Relaxed structures: P4/nmm LaSF(001) on R-3m KDyS2(0001)

5 cells of LaSF(001) on 6 of KDyS2(0001), with [100] along [11-20]; the film is strained by +3.4% and −0.5% in the plane and −1.5% along its normal. The learned potential PET-MAD placed the film on the substrate, for up to three pairs of terminations. DFT then relaxed up to 6 Å on each side of the interface, with the rest of the substrate held and the rest of the film rigid, and the same atoms of each slab alone.

The interface (18 Dy, 30 F, 18 K, 30 La and 66 S atoms), relaxed in r2SCAN+rVV10:
162
Lattice="-2.0092 3.48 0 -18.0827 -10.44 0 0 0 57.6" pbc="T T F"
K -16.099 -6.976 7.277
K -10.072 -3.496 7.277
K -4.044 -0.016 7.277
S -14.072 -8.123 9.119
S -8.045 -4.644 9.119
S -2.017 -1.163 9.119
S -18.079 -8.116 9.156
S -12.051 -4.636 9.156
S -6.024 -1.156 9.156
Dy -16.095 -9.291 10.645
Dy -14.05 -5.794 10.6
Dy -10.067 -5.811 10.645
Dy -8.022 -2.314 10.6
Dy -4.04 -2.331 10.645
Dy -1.995 1.166 10.6
S -12.071 -6.968 12.116
S -16.059 -6.95 12.115
S -10.031 -3.47 12.115
S -6.044 -3.488 12.116
S -4.004 0.01 12.115
S -0.016 -0.008 12.116
K -18.083 -8.12 14.248
K -14.064 -8.12 14.248
K -12.055 -4.64 14.248
K -8.037 -4.64 14.248
K -6.028 -1.16 14.248
K -2.009 -1.16 14.248
S -16.074 -9.28 16.403
S -14.064 -5.8 16.403
S -10.046 -5.8 16.403
S -8.037 -2.32 16.403
S -4.018 -2.32 16.403
S -2.009 1.16 16.403
Dy -16.073 -6.96 17.885
Dy -12.055 -6.96 17.885
Dy -10.046 -3.48 17.885
Dy -6.028 -3.48 17.885
Dy -4.018 0 17.885
Dy 0 0 17.885
S -18.083 -8.12 19.367
S -14.064 -8.12 19.367
S -12.055 -4.64 19.367
S -8.037 -4.64 19.367
S -6.028 -1.16 19.367
S -2.009 -1.16 19.367
K -16.074 -9.28 21.522
K -14.064 -5.8 21.522
K -10.046 -5.8 21.522
K -8.037 -2.32 21.522
K -4.018 -2.32 21.522
K -2.009 1.16 21.522
S -18.073 -10.434 23.656
S -16.085 -6.966 23.655
S -12.032 -6.944 23.673
S -10.059 -3.486 23.669
S -6.017 -3.474 23.664
S -4.035 -0.01 23.658
Dy -14.046 -8.108 25.134
Dy -1.997 -1.153 25.136
Dy -18.105 -8.132 25.174
Dy -12.068 -4.644 25.202
Dy -8.023 -4.63 25.152
Dy -6.05 -1.174 25.182
S -16.071 -9.278 26.623
S -14.075 -5.805 26.606
S -8.047 -2.325 26.614
S -6.024 1.161 26.636
S -2.023 1.152 26.599
S -10.031 -5.786 26.661
K -16.06 -6.951 28.518
K -4.018 0.003 28.537
K -10.022 -3.453 28.599
S -15.722 -6.614 31.69
S -12.057 -4.504 31.692
S -8.524 -2.462 31.671
S -4.851 -0.333 31.669
S -1.258 1.733 31.731
La -16.539 -9.41 32.639
La -12.878 -7.295 32.592
La -5.683 -3.139 32.57
La -9.288 -5.225 32.673
La -2.037 -1.036 32.657
F -17.517 -7.653 34.137
F -13.899 -5.565 34.102
F -6.68 -1.396 34.086
F -3.069 0.689 34.15
F -14.702 -8.348 34.157
F -11.104 -6.273 34.173
F -7.462 -4.169 34.162
F -10.285 -3.479 34.165
F -3.876 -2.096 34.154
F -0.242 0 34.191
La -15.711 -6.611 35.75
La -12.101 -4.528 35.766
La -8.476 -2.434 35.761
La -4.872 -0.352 35.753
La -1.248 1.739 35.771
S -16.518 -9.397 36.522
S -12.902 -7.309 36.522
S -9.285 -5.221 36.522
S -5.669 -3.133 36.522
S -2.052 -1.045 36.522
S -15.714 -6.613 38.623
S -12.098 -4.525 38.623
S -8.481 -2.437 38.623
S -4.864 -0.349 38.623
S -1.248 1.739 38.623
La -16.52 -9.398 39.418
La -12.903 -7.31 39.418
La -9.287 -5.222 39.418
La -5.67 -3.134 39.418
La -2.053 -1.046 39.418
F -14.711 -8.354 41
F -17.524 -7.657 40.974
F -11.095 -6.266 41
F -13.908 -5.569 40.974
F -7.478 -4.178 41
F -10.291 -3.481 40.974
F -3.862 -2.09 41
F -6.675 -1.393 40.974
F -0.245 -0.002 41
F -3.058 0.695 40.974
La -15.715 -6.613 42.555
La -12.098 -4.524 42.555
La -8.482 -2.437 42.555
La -4.865 -0.348 42.555
La -1.249 1.739 42.555
S -16.518 -9.397 43.35
S -12.902 -7.309 43.35
S -9.285 -5.221 43.35
S -5.669 -3.133 43.35
S -2.052 -1.045 43.35
S -15.714 -6.613 45.451
S -12.098 -4.525 45.451
S -8.481 -2.437 45.451
S -4.864 -0.349 45.451
S -1.248 1.739 45.451
La -16.524 -9.401 46.245
La -12.907 -7.313 46.245
La -9.291 -5.225 46.245
La -5.674 -3.137 46.245
La -2.058 -1.049 46.245
F -14.709 -8.358 47.844
F -17.519 -7.66 47.809
F -11.093 -6.271 47.844
F -13.903 -5.572 47.809
F -7.476 -4.183 47.844
F -10.286 -3.484 47.809
F -3.86 -2.095 47.844
F -6.67 -1.396 47.809
F -0.243 -0.006 47.844
F -3.053 0.692 47.809
La -15.715 -6.619 49.411
La -12.099 -4.531 49.411
La -8.482 -2.443 49.411
La -4.866 -0.355 49.411
La -1.249 1.733 49.411
S -16.518 -9.398 50.283
S -12.901 -7.31 50.283
S -9.285 -5.222 50.283
S -5.668 -3.134 50.283
S -2.052 -1.046 50.283

The strained slab of P4/nmm LaSF(001) alone (30 F, 30 La and 30 S atoms), relaxed in r2SCAN+rVV10:
90
Lattice="-2.0092 3.48 0 -18.0827 -10.44 0 0 0 32" pbc="T T F"
S -15.717 -6.609 6.732
S -12.1 -4.521 6.732
S -8.484 -2.433 6.732
S -4.867 -0.345 6.732
S -1.251 1.743 6.732
La -16.521 -9.394 7.601
La -12.905 -7.306 7.601
La -9.288 -5.218 7.6
La -5.672 -3.13 7.601
La -2.055 -1.042 7.601
F -17.525 -7.654 9.148
F -13.909 -5.566 9.148
F -10.292 -3.478 9.148
F -6.676 -1.39 9.148
F -3.059 0.698 9.148
F -14.712 -8.35 9.193
F -11.096 -6.262 9.193
F -7.479 -4.174 9.192
F -3.863 -2.086 9.193
F -0.246 0.002 9.193
La -15.717 -6.61 10.733
La -12.101 -4.522 10.733
La -8.484 -2.434 10.733
La -4.868 -0.346 10.733
La -1.251 1.742 10.733
S -16.521 -9.394 11.535
S -12.905 -7.306 11.535
S -9.288 -5.218 11.535
S -5.672 -3.13 11.535
S -2.055 -1.042 11.535
S -15.717 -6.61 13.636
S -12.1 -4.522 13.636
S -8.484 -2.434 13.636
S -4.867 -0.346 13.636
S -1.251 1.742 13.636
La -16.522 -9.395 14.431
La -12.906 -7.307 14.431
La -9.289 -5.219 14.431
La -5.673 -3.131 14.431
La -2.056 -1.043 14.431
F -14.714 -8.351 16.013
F -17.527 -7.654 15.988
F -11.098 -6.263 16.013
F -13.91 -5.566 15.988
F -7.481 -4.175 16.013
F -10.294 -3.478 15.988
F -3.864 -2.087 16.013
F -6.677 -1.39 15.988
F -0.248 0.001 16.013
F -3.061 0.698 15.988
La -15.718 -6.609 17.568
La -12.101 -4.521 17.568
La -8.485 -2.433 17.568
La -4.868 -0.345 17.568
La -1.252 1.743 17.568
S -16.521 -9.394 18.364
S -12.905 -7.306 18.364
S -9.288 -5.218 18.364
S -5.672 -3.13 18.364
S -2.055 -1.042 18.364
S -15.717 -6.61 20.465
S -12.1 -4.522 20.465
S -8.484 -2.434 20.465
S -4.867 -0.346 20.465
S -1.251 1.742 20.465
La -16.527 -9.398 21.258
La -12.91 -7.31 21.258
La -9.293 -5.222 21.258
La -5.677 -3.134 21.258
La -2.06 -1.046 21.258
F -17.522 -7.656 22.822
F -13.906 -5.568 22.822
F -10.289 -3.48 22.822
F -6.672 -1.392 22.822
F -3.056 0.696 22.822
F -14.712 -8.355 22.858
F -11.095 -6.267 22.858
F -7.479 -4.179 22.858
F -3.862 -2.091 22.858
F -0.246 -0.003 22.858
La -15.718 -6.616 24.425
La -12.102 -4.528 24.425
La -8.485 -2.44 24.425
La -4.869 -0.352 24.425
La -1.252 1.736 24.425
S -16.521 -9.394 25.297
S -12.904 -7.306 25.297
S -9.288 -5.218 25.297
S -5.671 -3.13 25.297
S -2.054 -1.042 25.297
